Relaxed structures from a DFT study of gaseous Ir(acac)(cod); name: (acetylacetonato)(1,5-cyclooctadiene)iridium

They can include metastable forms and fragments. An ion may have rearranged or come apart. Learned potentials proposed many of the starting structures.

The cation of Ir(acac)(cod) (13 C, 19 H, 1 Ir and 2 O atoms, charge +1, doublet), relaxed in ωB97X-D3(BJ):
35
pbc="F F F"
Ir 0.034 -0.057 0.041
C 0.488 2.587 -3.321
C -0.158 1.956 -2.124
O 0.553 1.038 -1.562
C -1.427 2.369 -1.698
C -2.136 1.852 -0.608
C -3.491 2.391 -0.253
O -1.725 0.905 0.166
H 1.46 3.012 -3.024
H -0.136 3.371 -3.766
H 0.689 1.807 -4.072
H -1.905 3.165 -2.268
H -3.47 2.761 0.784
H -3.806 3.198 -0.925
H -4.225 1.571 -0.293
C 2.396 -0.513 1.835
C 1.234 -1.09 2.666
C -0.128 -0.783 2.053
C -0.821 -1.649 1.186
C -0.293 -2.974 0.668
C 1.172 -2.899 0.198
C 1.526 -1.537 -0.387
C 2.108 -0.484 0.346
H 2.6 0.521 2.154
H 3.327 -1.077 2.018
H 1.336 -2.177 2.793
H 1.266 -0.665 3.679
H -0.743 -0.037 2.573
H -1.908 -1.511 1.126
H -0.935 -3.282 -0.171
H -0.417 -3.747 1.446
H 1.866 -3.131 1.018
H 1.346 -3.666 -0.57
H 1.664 -1.491 -1.476
H 2.657 0.267 -0.233

The anion of Ir(acac)(cod) (13 C, 19 H, 1 Ir and 2 O atoms, charge -1, doublet), relaxed in ωB97X-D3(BJ):
35
pbc="F F F"
Ir -0.049 0.024 -0.078
C 1.517 -3.323 2.179
C 1.256 -1.885 1.815
O 0.509 -1.751 0.71
C 1.76 -0.827 2.58
C 1.598 0.545 2.361
C 2.206 1.573 3.278
O 0.908 1.089 1.348
H 0.567 -3.867 2.346
H 2.039 -3.85 1.357
H 2.13 -3.41 3.091
H 2.354 -1.108 3.456
H 2.769 1.105 4.102
H 1.423 2.223 3.717
H 2.892 2.242 2.723
C -2.709 -0.008 -1.56
C -2.65 1.327 -0.793
C -1.228 1.695 -0.395
C -0.117 1.716 -1.296
C -0.259 1.402 -2.786
C 0.011 -0.088 -3.071
C -0.318 -0.968 -1.874
C -1.556 -0.93 -1.159
H -2.689 0.168 -2.649
H -3.672 -0.509 -1.36
H -3.133 2.14 -1.373
H -3.229 1.227 0.141
H -1.157 2.356 0.479
H 0.707 2.393 -1.033
H -1.266 1.688 -3.136
H 0.443 2.025 -3.365
H -0.527 -0.422 -3.981
H 1.086 -0.22 -3.281
H 0.23 -1.919 -1.844
H -1.849 -1.855 -0.646
